Relaxed structures from a DFT study of N on C's site at the Si core of the basal 30° Shockley partial in SiC (P63mc)

They can include metastable forms and reference structures, such as a clean host or a free molecule. Learned potentials proposed many of the starting structures, and made any amorphous part.

The defect in the dipole's cell (C447NSi448, charge +2, net moment 1 μB), relaxed in r2SCAN:
896
Lattice="19.1785 -20.1684 -0.681 18.2296 20.1684 0.7312 0 0 12.3107" pbc="T T T"
C 20.711 -0.311 0.019
Si 11.869 0.265 0.048
Si 17.146 0.312 0.036
Si 20.815 -2.202 0.139
C 15.399 -0.33 0.091
C 17.265 -17.957 0.186
Si 20.835 -17.332 0.193
C 20.886 -15.442 0.247
C 20.897 -5.353 0.245
Si 19.104 -4.73 0.232
C 19.054 -2.833 0.162
C 24.437 -2.792 0.19
Si 15.492 -2.219 0.196
Si 26.212 -2.145 0.205
C 15.55 -15.434 0.283
Si 19.115 -14.808 0.258
C 19.14 -12.913 0.29
C 24.501 -12.926 0.314
Si 15.587 -12.285 0.325
Si 20.926 -12.29 0.291
C 15.592 -10.404 0.326
C 20.932 -10.397 0.303
Si 17.37 -9.771 0.303
Si 22.714 -9.764 0.324
C 17.362 -7.879 0.286
C 22.706 -7.86 0.319
Si 15.582 -7.26 0.3
Si 20.917 -7.246 0.286
C 15.563 -5.375 0.274
Si 13.782 -4.755 0.313
Si 24.473 -4.699 0.281
C 13.743 -2.863 0.278
Si 10.25 -2.317 0.338
C 13.804 -12.904 0.365
C 10.257 -10.392 0.429
C 26.288 -10.403 0.384
Si 12.037 -9.771 0.378
Si 28.071 -9.771 0.45
C 12.033 -7.893 0.358
Si 10.253 -7.283 0.419
Si 26.284 -7.218 0.392
C 10.249 -5.413 0.423
C 26.281 -5.298 0.359
C 28.067 -7.854 0.474
Si 8.479 -4.783 0.497
Si 29.895 -4.701 0.536
C 8.486 -2.906 0.536
C 31.671 -5.347 0.591
C 29.933 -2.79 0.589
Si 4.998 -2.221 0.649
Si 8.666 0.248 0.592
C 3.218 -2.844 0.664
Si 31.754 -2.195 0.679
C 5.071 -0.327 0.748
C 31.872 -0.295 0.824
Si 3.324 0.313 0.775
Si 35.42 0.321 0.83
Si 30.146 0.344 0.899
C 3.423 2.203 0.872
Si 7.05 2.787 0.938
C 8.847 2.115 0.99
C 30.179 2.243 1.006
Si 33.743 2.849 0.956
C 7.09 4.685 0.995
Si 5.303 5.338 0.964
Si 7.112 7.858 1.04
Si 10.698 5.296 1.122
Si 32.023 5.381 1.069
C 10.691 7.212 1.124
Si 28.49 2.982 1.17
C 28.48 4.814 1.156
C 26.708 7.297 1.235
Si 12.473 7.852 1.206
Si 28.486 7.911 1.175
C 12.465 9.754 1.215
Si 24.925 10.403 1.23
C 24.928 12.281 1.225
Si 12.472 12.921 1.245
C 25.019 2.254 1.321
C 12.499 4.684 1.26
C 23.186 4.753 1.328
Si 16.077 5.35 1.33
Si 21.401 5.376 1.347
Si 26.705 5.431 1.252
C 16.054 7.246 1.285
C 21.386 7.265 1.313
Si 17.827 7.877 1.306
Si 23.152 7.9 1.289
C 17.818 9.766 1.293
C 23.15 9.776 1.268
Si 14.248 10.389 1.261
Si 19.595 10.401 1.294
C 14.252 12.292 1.28
C 19.603 12.293 1.3
Si 17.827 12.915 1.307
Si 23.158 12.911 1.271
C 17.851 14.805 1.337
C 23.173 14.792 1.301
Si 16.081 15.437 1.334
Si 21.409 15.432 1.336
C 14.343 2.19 1.425
C 19.712 2.216 1.435
Si 12.524 2.786 1.356
Si 17.918 2.838 1.432
Si 23.221 2.872 1.378
C 17.868 4.726 1.362
C 16.129 17.335 1.393
Si 17.922 17.963 1.412
C 23.349 -0.295 1.538
Si 19.808 0.321 1.543
Si 25.068 0.355 1.454
C 17.997 19.859 1.49
C 18.064 -0.321 1.581
Si 14.453 0.298 1.603
C 19.927 -17.959 1.717
Si 18.167 -17.328 1.735
C 16.396 -2.846 1.735
C 21.733 -2.821 1.699
Si 18.151 -2.211 1.69
Si 23.5 -2.186 1.696
C 12.665 -0.351 1.696
C 18.213 -15.44 1.791
Si 16.449 -14.803 1.822
Si 21.793 -14.815 1.796
C 21.818 -12.916 1.828
Si 18.253 -12.288 1.834
C 18.259 -10.401 1.84
Si 20.039 -9.768 1.839
C 14.694 -7.881 1.848
C 20.03 -7.871 1.826
Si 18.247 -7.253 1.818
C 18.226 -5.364 1.783
C 23.583 -5.332 1.821
Si 16.441 -4.739 1.795
Si 21.781 -4.72 1.778
C 27.207 -2.717 1.817
Si 12.829 -2.233 1.809
C 16.469 -12.913 1.855
Si 12.925 -12.272 1.915
Si 23.607 -12.295 1.85
C 12.926 -10.399 1.908
C 23.609 -10.396 1.869
Si 14.703 -9.77 1.868
Si 25.393 -9.763 1.913
C 25.388 -7.848 1.92
Si 12.913 -7.264 1.885
Si 23.597 -7.233 1.862
C 12.894 -5.38 1.869
Si 11.114 -4.757 1.945
Si 27.191 -4.662 1.903
Si 9.364 -9.771 1.978
C 9.362 -7.899 1.964
Si 7.589 -7.274 2.024
Si 28.966 -7.228 2.03
C 7.597 -5.4 2.046
C 28.976 -5.315 2.045
C 11.068 -2.832 1.952
Si 5.838 -4.748 2.105
Si 7.665 -2.258 2.117
Si 29.051 -2.167 2.135
Si 32.582 -4.726 2.154
C 5.875 -2.856 2.163
C 32.629 -2.824 2.217
Si 2.347 -2.208 2.213
C 7.825 -0.367 2.196
Si 34.433 -2.203 2.259
C 2.416 -0.313 2.291
Si 0.666 0.319 2.312
Si 6.025 0.288 2.276
C 29.271 -0.29 2.439
C 34.517 -0.306 2.357
Si 32.767 0.328 2.39
Si 27.642 0.556 2.363
C 6.124 2.175 2.444
Si 4.343 2.82 2.428
C 32.836 2.218 2.485
C 4.393 4.713 2.486
Si 9.781 2.727 2.62
Si 31.095 2.869 2.562
C 9.792 4.646 2.626
C 31.121 4.75 2.612
Si 8.001 5.308 2.559
C 8.008 7.222 2.584
C 27.618 2.376 2.705
Si 29.372 5.42 2.698
C 29.372 7.29 2.703
Si 9.793 7.847 2.652
C 9.787 9.756 2.678
Si 11.57 10.39 2.744
Si 25.848 2.933 2.839
C 25.827 4.795 2.806
Si 13.395 5.329 2.8
C 13.376 7.231 2.76
C 24.043 7.283 2.825
Si 15.154 7.866 2.811
Si 20.492 7.887 2.849
Si 25.814 7.91 2.783
C 15.144 9.759 2.806
C 20.486 9.771 2.831
C 25.815 9.777 2.761
Si 16.925 10.394 2.829
Si 22.261 10.405 2.812
C 11.569 12.301 2.769
C 16.931 12.292 2.841
C 22.267 12.291 2.812
Si 15.153 12.914 2.828
Si 20.495 12.916 2.839
C 11.608 2.136 2.898
C 22.368 2.23 2.937
C 15.193 4.713 2.87
C 20.531 4.736 2.898
Si 18.744 5.362 2.893
Si 24.049 5.405 2.853
C 18.723 7.255 2.852
C 15.177 14.809 2.858
C 20.515 14.802 2.869
Si 18.749 15.436 2.885
C 18.792 17.33 2.942
C 26.068 -0.241 3.007
C 17.042 2.206 2.98
Si 15.239 2.824 2.953
Si 20.577 2.85 2.958
C 15.407 -0.334 3.135
C 20.71 -0.311 3.104
Si 17.151 0.311 3.093
Si 22.451 0.337 3.059
C 19.054 -2.833 3.243
Si 20.816 -2.201 3.219
C 17.264 -17.957 3.263
Si 20.836 -17.333 3.268
C 20.886 -15.442 3.325
Si 19.115 -14.808 3.335
C 15.564 -5.376 3.348
C 20.897 -5.352 3.324
Si 19.104 -4.729 3.311
C 13.744 -2.867 3.335
C 24.452 -2.785 3.266
Si 15.492 -2.222 3.261
Si 26.236 -2.128 3.286
Si 11.792 0.255 3.297
C 15.549 -15.435 3.36
C 13.803 -12.904 3.442
C 19.14 -12.914 3.368
C 24.499 -12.923 3.391
Si 15.587 -12.285 3.401
Si 20.926 -12.29 3.368
C 15.591 -10.404 3.401
C 20.931 -10.398 3.38
Si 17.37 -9.771 3.38
Si 22.714 -9.765 3.402
C 12.033 -7.893 3.435
C 17.362 -7.879 3.362
C 22.706 -7.861 3.396
Si 15.583 -7.26 3.378
Si 20.917 -7.246 3.364
C 26.283 -5.299 3.434
Si 13.783 -4.757 3.386
Si 24.479 -4.694 3.357
C 10.257 -10.392 3.508
C 26.288 -10.403 3.461
Si 12.037 -9.772 3.454
Si 28.071 -9.772 3.527
Si 10.253 -7.285 3.487
Si 26.285 -7.217 3.468
C 10.248 -5.416 3.493
C 28.067 -7.855 3.551
Si 8.476 -4.789 3.586
Si 29.896 -4.708 3.618
C 8.474 -2.917 3.647
Si 10.229 -2.315 3.599
C 31.672 -5.35 3.67
C 3.218 -2.844 3.735
C 29.936 -2.804 3.681
Si 4.999 -2.221 3.719
Si 31.753 -2.194 3.765
C 5.08 -0.326 3.791
Si 3.328 0.312 3.832
Si 8.594 0.263 3.841
C 31.863 -0.295 3.921
Si 35.423 0.321 3.909
C 3.425 2.202 3.946
Si 30.125 0.354 3.979
Si 7.036 2.802 4.022
Si 33.741 2.848 4.032
Si 5.3 5.343 4.042
C 8.812 2.139 4.086
C 30.207 2.24 4.105
C 7.082 4.695 4.075
Si 32.021 5.379 4.146
Si 7.111 7.858 4.118
C 10.218 -0.506 4.161
Si 28.492 2.941 4.229
Si 10.7 5.296 4.197
C 10.691 7.212 4.2
C 12.504 4.688 4.331
C 28.483 4.802 4.251
Si 26.709 5.423 4.326
C 26.708 7.295 4.314
Si 12.473 7.851 4.283
Si 28.485 7.91 4.254
C 12.465 9.754 4.293
C 23.15 9.777 4.346
Si 14.249 10.388 4.339
Si 24.925 10.404 4.308
C 24.929 12.282 4.301
Si 12.473 12.919 4.323
Si 23.158 12.911 4.346
C 25.005 2.266 4.4
Si 12.537 2.796 4.427
C 17.867 4.725 4.44
C 23.184 4.755 4.406
Si 16.075 5.349 4.408
Si 21.401 5.377 4.425
C 16.053 7.245 4.363
C 21.385 7.266 4.39
Si 17.827 7.877 4.384
Si 23.151 7.902 4.366
C 17.818 9.765 4.371
Si 19.595 10.4 4.371
C 14.253 12.291 4.358
C 19.603 12.293 4.378
Si 17.827 12.915 4.385
C 17.851 14.805 4.415
C 23.173 14.793 4.374
Si 16.082 15.436 4.412
Si 21.41 15.432 4.411
Si 25.118 0.382 4.51
C 14.36 2.191 4.497
C 19.71 2.215 4.512
Si 17.915 2.836 4.509
Si 23.22 2.873 4.456
C 16.13 17.334 4.471
Si 17.923 17.963 4.491
C 23.383 -0.289 4.608
Si 19.798 0.32 4.622
C 17.999 19.859 4.57
C 18.047 -0.32 4.66
Si 14.538 0.298 4.665
C 19.93 -17.96 4.794
Si 18.167 -17.329 4.813
C 16.385 -2.842 4.814
C 21.74 -2.818 4.775
Si 18.144 -2.209 4.768
Si 23.509 -2.182 4.769
C 12.849 -0.366 4.753
C 18.213 -15.44 4.869
Si 16.448 -14.803 4.9
Si 21.79 -14.811 4.874
C 16.468 -12.912 4.932
C 21.816 -12.913 4.906
Si 18.253 -12.289 4.912
Si 23.606 -12.295 4.929
C 18.258 -10.401 4.918
C 23.609 -10.396 4.947
Si 14.708 -9.775 4.946
Si 20.038 -9.768 4.917
C 14.705 -7.894 4.926
C 20.029 -7.871 4.904
Si 18.245 -7.253 4.896
Si 23.598 -7.234 4.938
C 12.928 -5.419 4.946
C 18.223 -5.363 4.861
C 23.585 -5.333 4.895
Si 16.436 -4.737 4.873
Si 21.784 -4.719 4.854
C 27.198 -2.731 4.9
Si 12.874 -2.26 4.883
Si 12.925 -12.271 4.993
C 12.927 -10.398 4.986
Si 25.394 -9.763 4.991
C 9.365 -7.892 5.042
C 25.388 -7.848 4.997
Si 12.93 -7.285 4.963
Si 11.154 -4.836 5.019
Si 27.189 -4.67 4.981
C 11.168 -3.008 5.021
Si 9.365 -9.768 5.056
Si 7.588 -7.275 5.103
Si 28.966 -7.232 5.109
C 7.59 -5.405 5.126
C 28.973 -5.322 5.124
Si 5.828 -4.755 5.184
Si 32.584 -4.728 5.231
C 5.842 -2.869 5.242
Si 7.602 -2.25 5.199
Si 29.024 -2.171 5.207
C 32.634 -2.828 5.295
Si 2.354 -2.208 5.291
Si 34.435 -2.204 5.337
C 7.614 -0.357 5.295
C 2.435 -0.313 5.367
C 34.523 -0.307 5.435
Si 0.674 0.318 5.39
Si 5.928 0.303 5.368
C 29.167 -0.269 5.484
Si 32.778 0.33 5.462
C 6.1 2.189 5.524
Si 4.333 2.832 5.508
C 32.847 2.219 5.569
Si 31.107 2.87 5.635
C 4.387 4.721 5.564
Si 8.003 5.309 5.636
Si 9.8 2.74 5.687
C 9.797 4.653 5.702
C 31.125 4.751 5.692
C 8.008 7.222 5.662
Si 9.793 7.846 5.73
C 27.594 2.357 5.791
Si 29.375 5.423 5.769
C 13.375 7.229 5.839
C 29.375 7.293 5.783
C 9.787 9.755 5.756
C 25.816 9.779 5.839
Si 11.57 10.389 5.822
C 11.569 12.3 5.847
C 10.245 -0.515 5.9
Si 25.829 2.936 5.914
C 25.824 4.795 5.885
Si 13.393 5.325 5.881
Si 24.047 5.406 5.928
C 18.722 7.255 5.93
C 24.043 7.284 5.903
Si 15.153 7.865 5.889
Si 20.492 7.888 5.927
Si 25.815 7.91 5.858
C 15.144 9.759 5.884
C 20.486 9.771 5.909
Si 16.925 10.394 5.907
Si 22.261 10.406 5.889
C 16.931 12.291 5.919
C 22.268 12.293 5.89
Si 15.153 12.913 5.906
Si 20.495 12.917 5.917
C 15.178 14.807 5.936
C 20.517 14.803 5.947
Si 27.615 0.546 5.998
C 11.639 2.154 5.957
C 22.365 2.23 6.015
Si 15.236 2.823 6.034
Si 20.576 2.85 6.036
C 15.192 4.713 5.95
C 20.53 4.736 5.975
Si 18.744 5.363 5.971
Si 18.75 15.436 5.963
C 18.796 17.331 6.02
C 25.992 -0.278 6.1
Si 22.457 0.337 6.126
C 17.04 2.206 6.062
C 15.398 -0.33 6.246
C 20.715 -0.311 6.173
Si 11.869 0.265 6.204
Si 17.146 0.312 6.191
C 17.266 -17.958 6.344
Si 20.835 -17.332 6.348
C 19.055 -2.833 6.317
C 24.44 -2.797 6.346
Si 20.817 -2.201 6.293
C 15.55 -15.435 6.44
C 20.885 -15.442 6.402
Si 19.115 -14.808 6.413
C 19.14 -12.913 6.445
Si 20.926 -12.29 6.446
C 17.362 -7.879 6.441
Si 20.918 -7.246 6.44
C 15.563 -5.376 6.429
C 20.898 -5.352 6.4
Si 19.104 -4.73 6.387
Si 24.473 -4.703 6.435
C 13.743 -2.863 6.433
Si 15.492 -2.219 6.351
Si 26.218 -2.161 6.368
C 13.803 -12.905 6.521
C 24.501 -12.926 6.469
Si 15.587 -12.285 6.481
C 15.591 -10.404 6.481
C 20.932 -10.398 6.458
C 26.288 -10.403 6.539
Si 12.037 -9.772 6.533
Si 17.37 -9.771 6.458
Si 22.714 -9.764 6.479
C 12.033 -7.893 6.513
C 22.706 -7.861 6.473
Si 15.582 -7.26 6.456
Si 26.284 -7.22 6.546
C 26.281 -5.302 6.513
Si 13.782 -4.755 6.469
Si 10.25 -2.317 6.493
C 10.257 -10.393 6.586
Si 28.071 -9.772 6.605
C 28.067 -7.856 6.63
Si 10.253 -7.283 6.574
C 10.249 -5.414 6.578
C 31.671 -5.35 6.747
Si 8.479 -4.783 6.652
Si 29.895 -4.708 6.692
C 8.486 -2.906 6.691
C 29.934 -2.801 6.747
Si 8.666 0.248 6.747
C 3.218 -2.844 6.819
Si 4.998 -2.221 6.805
Si 31.754 -2.199 6.836
C 5.071 -0.327 6.903
Si 3.324 0.313 6.931
C 31.868 -0.299 6.981
Si 35.422 0.321 6.987
Si 30.149 0.356 7.044
C 3.423 2.203 7.027
C 8.847 2.115 7.145
Si 7.05 2.787 7.093
Si 33.743 2.848 7.113
Si 5.303 5.337 7.119
C 30.204 2.243 7.18
C 7.09 4.685 7.151
Si 32.022 5.379 7.224
Si 7.112 7.858 7.195
Si 28.496 2.967 7.307
C 28.483 4.813 7.327
Si 10.698 5.296 7.278
C 10.69 7.212 7.279
Si 28.486 7.908 7.332
C 12.499 4.684 7.415
Si 26.705 5.427 7.401
C 16.054 7.246 7.44
C 26.708 7.296 7.392
Si 12.473 7.851 7.361
Si 23.151 7.902 7.443
C 12.465 9.754 7.37
C 17.818 9.766 7.449
C 23.15 9.777 7.424
Si 14.249 10.388 7.416
Si 19.595 10.4 7.449
Si 24.925 10.403 7.386
C 14.253 12.291 7.435
C 24.928 12.281 7.38
Si 12.473 12.919 7.4
Si 23.158 12.911 7.426
C 24.997 2.257 7.483
Si 12.524 2.786 7.511
Si 23.214 2.873 7.535
C 17.868 4.726 7.517
C 23.183 4.754 7.483
Si 16.077 5.35 7.485
Si 21.399 5.377 7.502
C 21.384 7.265 7.468
Si 17.827 7.877 7.462
C 19.603 12.293 7.455
Si 17.827 12.915 7.463
C 17.851 14.805 7.492
C 23.173 14.792 7.456
Si 16.082 15.436 7.49
Si 21.409 15.432 7.491
Si 25.066 0.367 7.612
C 14.343 2.19 7.58
C 19.713 2.216 7.59
Si 17.918 2.838 7.587
C 16.129 17.334 7.55
Si 17.923 17.963 7.569
C 17.998 19.859 7.647
C 18.063 -0.322 7.734
C 23.353 -0.298 7.694
Si 19.807 0.321 7.696
Si 18.15 -2.211 7.844
Si 14.453 0.298 7.758
C 19.928 -17.959 7.873
Si 18.168 -17.327 7.891
C 18.214 -15.439 7.947
C 18.226 -5.364 7.938
Si 16.441 -4.739 7.95
Si 21.78 -4.721 7.933
C 16.396 -2.846 7.89
C 21.733 -2.822 7.854
Si 23.5 -2.189 7.85
C 12.665 -0.351 7.852
Si 16.45 -14.802 7.977
Si 21.793 -14.815 7.951
C 16.47 -12.913 8.01
C 21.818 -12.916 7.983
Si 18.254 -12.288 7.989
Si 23.607 -12.295 8.005
C 18.259 -10.401 7.996
C 23.609 -10.396 8.024
Si 14.703 -9.77 8.023
Si 20.039 -9.768 7.994
C 14.694 -7.882 8.004
C 20.031 -7.871 7.981
Si 12.913 -7.264 8.04
Si 18.247 -7.253 7.973
Si 23.597 -7.235 8.017
C 12.894 -5.38 8.024
C 23.582 -5.334 7.976
C 27.2 -2.731 7.977
Si 12.829 -2.233 7.965
Si 12.925 -12.273 8.071
C 12.925 -10.4 8.063
Si 9.364 -9.771 8.132
Si 25.393 -9.764 8.069
C 9.362 -7.899 8.119
C 25.388 -7.849 8.075
Si 11.114 -4.756 8.1
Si 27.189 -4.672 8.06
C 11.068 -2.832 8.107
Si 7.589 -7.274 8.179
Si 28.966 -7.231 8.187
C 7.597 -5.4 8.201
C 28.975 -5.318 8.202
Si 5.838 -4.748 8.261
Si 32.582 -4.726 8.309
C 5.875 -2.856 8.318
Si 7.665 -2.258 8.273
Si 29.036 -2.182 8.28
C 32.627 -2.824 8.374
Si 2.348 -2.208 8.369
Si 34.432 -2.204 8.415
C 7.825 -0.367 8.351
C 2.417 -0.313 8.447
Si 6.025 0.287 8.432
C 34.513 -0.306 8.514
Si 0.667 0.319 8.468
Si 32.762 0.33 8.546
C 29.225 -0.288 8.561
Si 27.605 0.537 8.646
C 6.124 2.175 8.599
C 32.839 2.218 8.65
Si 4.344 2.82 8.583
C 4.393 4.713 8.642
Si 31.1 2.871 8.717
Si 8.001 5.308 8.714
C 8.008 7.222 8.739
Si 9.781 2.727 8.775
C 9.792 4.646 8.781
C 31.122 4.749 8.772
Si 9.793 7.847 8.808
C 9.787 9.755 8.834
C 27.602 2.349 8.885
Si 29.372 5.416 8.852
C 13.376 7.231 8.916
C 29.372 7.286 8.865
Si 25.814 7.909 8.935
C 25.815 9.777 8.917
Si 11.57 10.389 8.9
C 11.569 12.301 8.925
Si 25.832 2.933 8.988
C 15.193 4.713 9.025
C 25.826 4.792 8.96
Si 13.395 5.329 8.956
Si 18.744 5.362 9.049
Si 24.047 5.405 9.005
C 18.722 7.255 9.008
C 24.043 7.282 8.98
Si 15.154 7.866 8.967
Si 20.492 7.887 9.004
C 15.144 9.759 8.962
C 20.486 9.771 8.987
Si 16.925 10.394 8.985
Si 22.26 10.405 8.967
C 16.931 12.292 8.997
C 22.267 12.291 8.968
Si 15.153 12.913 8.984
Si 20.495 12.916 8.995
C 15.176 14.808 9.014
C 20.516 14.802 9.025
Si 18.749 15.436 9.041
C 11.608 2.136 9.053
C 17.042 2.206 9.135
C 22.367 2.23 9.097
Si 15.239 2.824 9.108
Si 20.576 2.85 9.116
C 20.531 4.736 9.054
C 18.793 17.33 9.097
C 26.044 -0.259 9.174
Si 17.15 0.311 9.248
Si 22.443 0.335 9.211
C 15.407 -0.334 9.29
C 20.704 -0.312 9.254
C 17.266 -17.957 9.42
Si 20.837 -17.333 9.424
C 19.053 -2.834 9.398
C 24.446 -2.791 9.423
Si 15.492 -2.222 9.416
Si 20.813 -2.202 9.373
Si 26.228 -2.147 9.447
C 15.551 -15.434 9.516
C 20.887 -15.442 9.48
Si 19.115 -14.808 9.491
C 19.14 -12.913 9.523
C 24.499 -12.923 9.546
Si 20.926 -12.29 9.524
C 20.932 -10.398 9.536
Si 17.37 -9.771 9.535
C 17.362 -7.879 9.517
Si 15.583 -7.26 9.533
Si 20.917 -7.246 9.519
C 15.564 -5.376 9.503
C 20.897 -5.353 9.479
Si 13.783 -4.757 9.541
Si 19.103 -4.73 9.466
Si 24.475 -4.699 9.513
C 13.744 -2.867 9.49
Si 11.793 0.255 9.453
C 13.805 -12.904 9.598
Si 15.588 -12.285 9.556
C 15.592 -10.404 9.556
C 26.288 -10.403 9.617
Si 12.037 -9.772 9.609
Si 22.714 -9.765 9.557
C 12.033 -7.893 9.591
C 22.706 -7.861 9.552
Si 10.253 -7.284 9.643
Si 26.284 -7.219 9.624
C 10.248 -5.416 9.649
C 26.281 -5.301 9.591
C 10.256 -10.391 9.663
Si 28.071 -9.772 9.683
C 28.067 -7.855 9.707
Si 8.476 -4.789 9.741
C 31.669 -5.347 9.825
Si 29.892 -4.704 9.774
C 8.474 -2.917 9.802
C 29.926 -2.791 9.835
Si 10.229 -2.315 9.754
C 3.219 -2.844 9.891
Si 4.999 -2.221 9.874
Si 31.746 -2.193 9.918
C 5.081 -0.326 9.946
Si 3.328 0.312 9.988
Si 8.594 0.263 9.997
C 31.839 -0.292 10.07
Si 35.422 0.322 10.064
Si 30.099 0.36 10.144
C 3.426 2.202 10.102
C 8.812 2.139 10.241
Si 7.036 2.803 10.178
Si 33.744 2.85 10.19
C 7.082 4.695 10.23
Si 5.3 5.343 10.197
C 10.219 -0.506 10.317
C 30.188 2.243 10.27
Si 32.025 5.381 10.302
Si 7.111 7.858 10.273
Si 28.487 2.942 10.38
C 28.473 4.785 10.417
Si 10.7 5.296 10.352
C 10.691 7.212 10.355
Si 12.473 7.851 10.439
Si 28.485 7.912 10.409
C 12.465 9.754 10.448
C 12.504 4.688 10.486
Si 26.704 5.425 10.477
C 16.053 7.245 10.518
C 21.386 7.265 10.546
C 26.709 7.293 10.47
Si 17.827 7.877 10.539
Si 23.152 7.9 10.521
C 17.818 9.765 10.526
C 23.15 9.776 10.502
Si 14.248 10.389 10.494
Si 19.595 10.4 10.527
Si 24.925 10.404 10.462
C 14.252 12.292 10.513
C 19.603 12.293 10.533
C 24.929 12.282 10.457
Si 12.472 12.92 10.478
Si 17.827 12.915 10.541
Si 23.158 12.911 10.502
C 23.174 14.793 10.529
C 25.021 2.26 10.564
Si 12.537 2.796 10.582
Si 23.219 2.872 10.615
C 17.867 4.725 10.596
C 23.186 4.753 10.561
Si 16.075 5.349 10.563
Si 21.401 5.377 10.581
C 17.851 14.805 10.571
Si 16.082 15.436 10.568
Si 21.41 15.432 10.567
C 16.13 17.334 10.627
Si 17.923 17.963 10.646
Si 25.092 0.366 10.673
C 14.36 2.191 10.653
C 19.709 2.215 10.669
Si 17.914 2.836 10.665
C 17.998 19.859 10.725
C 18.045 -0.32 10.815
C 23.362 -0.289 10.754
Si 14.538 0.298 10.821
Si 19.796 0.32 10.776
C 19.931 -17.96 10.95
C 21.735 -2.82 10.93
Si 18.143 -2.21 10.923
Si 23.501 -2.181 10.924
C 12.849 -0.367 10.908
Si 18.169 -17.328 10.968
C 18.214 -15.44 11.024
Si 21.79 -14.811 11.03
C 18.223 -5.364 11.016
Si 16.436 -4.737 11.028
Si 21.782 -4.72 11.01
C 16.385 -2.842 10.969
Si 12.874 -2.26 11.038
Si 16.45 -14.802 11.055
C 16.469 -12.912 11.088
C 21.816 -12.913 11.061
Si 12.927 -12.27 11.147
Si 18.254 -12.288 11.067
Si 23.606 -12.295 11.084
C 12.927 -10.397 11.141
C 18.259 -10.401 11.073
C 23.609 -10.396 11.103
Si 14.708 -9.775 11.101
Si 20.039 -9.768 11.072
Si 25.393 -9.763 11.147
C 14.705 -7.894 11.081
C 20.029 -7.871 11.059
Si 12.93 -7.284 11.118
Si 18.245 -7.253 11.051
Si 23.597 -7.234 11.094
C 12.928 -5.419 11.101
C 23.583 -5.333 11.053
Si 27.187 -4.669 11.138
C 27.192 -2.73 11.055
Si 9.365 -9.767 11.211
C 9.365 -7.891 11.197
C 25.388 -7.848 11.153
Si 11.154 -4.836 11.175
C 11.168 -3.008 11.177
Si 7.588 -7.275 11.258
Si 28.966 -7.23 11.264
C 7.59 -5.405 11.282
C 28.972 -5.318 11.279
Si 5.828 -4.754 11.339
Si 32.583 -4.726 11.386
C 5.843 -2.869 11.398
C 32.631 -2.825 11.448
Si 7.602 -2.25 11.355
Si 2.355 -2.208 11.446
Si 29.011 -2.153 11.366
Si 34.434 -2.203 11.49
C 7.614 -0.357 11.451
C 2.435 -0.313 11.523
Si 0.674 0.318 11.544
Si 5.928 0.303 11.523
C 34.517 -0.305 11.585
C 29.137 -0.235 11.648
Si 32.77 0.333 11.615
C 6.1 2.189 11.679
C 32.842 2.221 11.722
Si 4.333 2.832 11.664
C 4.387 4.721 11.72
Si 9.8 2.74 11.843
Si 31.105 2.875 11.793
C 31.124 4.753 11.845
Si 8.003 5.309 11.791
C 8.008 7.222 11.817
C 9.797 4.653 11.858
Si 29.378 5.428 11.924
C 29.375 7.293 11.935
Si 9.793 7.847 11.885
C 9.787 9.755 11.912
N 27.585 2.376 11.955
C 25.836 4.784 12.04
Si 13.393 5.325 12.037
C 13.375 7.229 11.995
Si 15.153 7.865 12.045
Si 25.816 7.911 12.014
C 15.143 9.759 12.039
C 25.816 9.779 11.994
Si 11.57 10.39 11.977
Si 22.261 10.405 12.045
C 11.569 12.301 12.002
C 22.268 12.292 12.045
C 10.245 -0.515 12.056
C 11.639 2.154 12.113
Si 25.816 2.939 12.069
C 15.191 4.713 12.106
C 20.531 4.735 12.131
Si 18.744 5.362 12.126
Si 24.046 5.402 12.085
C 18.723 7.255 12.085
C 24.047 7.28 12.058
Si 20.492 7.887 12.082
C 20.487 9.771 12.064
Si 16.925 10.394 12.062
C 16.931 12.291 12.075
Si 15.153 12.914 12.062
Si 20.495 12.917 12.072
C 15.177 14.808 12.091
C 20.517 14.803 12.102
Si 18.75 15.436 12.118
C 25.956 -0.262 12.213
C 17.039 2.206 12.217
C 22.367 2.23 12.172
Si 15.236 2.823 12.189
Si 20.576 2.849 12.192
C 18.796 17.332 12.175
Si 22.452 0.335 12.281
Si 27.591 0.55 12.316
